Relaxed structures: Ca(OH)2 on PtTeSe

In the stack, the two sheets are strained by up to about 3% to share a cell.

The stack (Ca13H26O26Pt12Se12Te12), relaxed in r2SCAN+rVV10:
101
Lattice="13.0973 0 0 6.5487 11.3426 0 0 0 23.2914" pbc="T T F"
Te 7.643 1.889 6.961
Te 14.186 1.892 6.974
Te 4.358 3.779 6.967
Te 10.919 3.785 6.968
Te 7.638 5.677 6.966
Te 14.186 5.672 6.974
Te 4.364 7.56 6.973
Te 10.918 7.567 6.972
Te 14.193 9.446 6.971
Te 7.641 9.453 6.975
Te 10.912 11.34 6.97
Te 17.466 11.339 6.971
Pt 0.001 0.001 8.425
Pt 3.272 1.887 8.421
Pt 9.827 1.894 8.413
Pt 6.545 3.78 8.409
Pt 13.097 3.785 8.425
Pt 9.823 5.678 8.416
Pt 16.366 5.669 8.422
Pt 6.545 7.562 8.423
Pt 13.1 7.562 8.427
Pt 16.374 9.449 8.424
Pt 9.825 9.452 8.426
Pt 13.102 11.338 8.413
Se 8.741 0.003 9.743
Se 5.46 1.883 9.734
Se 8.729 3.787 9.729
Se 5.45 5.665 9.746
Se 12.006 1.895 9.758
Se 2.179 3.774 9.763
Se 12.001 5.678 9.763
Se 8.727 7.566 9.759
Se 15.283 7.559 9.768
Se 5.46 9.453 9.767
Se 12.012 9.454 9.761
Se 8.731 11.34 9.767
H 11.394 0.754 12.103
H 1.824 1.623 12.096
H 5.349 2.494 12.122
H 8.873 3.371 12.127
H 12.402 4.242 12.099
H 15.927 5.114 12.098
H 6.352 5.987 12.112
H 9.879 6.858 12.101
H 13.407 7.731 12.093
H 16.932 8.607 12.096
H 7.361 9.477 12.093
H 10.889 10.346 12.1
H 14.416 11.223 12.115
O 11.387 0.741 13.067
O 1.818 1.629 13.06
O 5.345 2.509 13.086
O 8.878 3.36 13.091
O 12.402 4.233 13.063
O 15.931 5.121 13.062
O 6.369 5.992 13.076
O 9.889 6.856 13.065
O 13.404 7.731 13.057
O 16.933 8.604 13.06
O 7.365 9.478 13.057
O 10.881 10.356 13.064
O 14.401 11.22 13.079
Ca 0.309 0.17 14.183
Ca 3.835 1.045 14.186
Ca 7.361 1.915 14.193
Ca 10.89 2.784 14.188
Ca 14.417 3.661 14.182
Ca 4.846 4.537 14.189
Ca 8.373 5.404 14.19
Ca 11.897 6.275 14.182
Ca 15.422 7.151 14.181
Ca 5.852 8.024 14.184
Ca 9.377 8.895 14.183
Ca 12.9 9.766 14.184
Ca 16.426 10.638 14.186
O 5.849 0.459 15.313
O 9.379 1.331 15.314
O 12.906 2.206 15.311
O 3.33 3.08 15.312
O 6.858 3.952 15.316
O 10.389 4.824 15.313
O 13.911 5.696 15.309
O 4.338 6.571 15.311
O 7.867 7.443 15.312
O 11.392 8.312 15.311
O 14.918 9.185 15.311
O 18.446 10.059 15.311
O 8.873 10.93 15.311
H 5.85 0.46 16.276
H 9.378 1.332 16.277
H 12.904 2.206 16.275
H 3.331 3.079 16.275
H 6.859 3.951 16.279
H 10.386 4.824 16.276
H 13.911 5.696 16.273
H 4.34 6.569 16.275
H 7.866 7.442 16.275
H 11.392 8.313 16.274
H 14.918 9.185 16.274
H 18.445 10.058 16.274
H 8.873 10.931 16.274
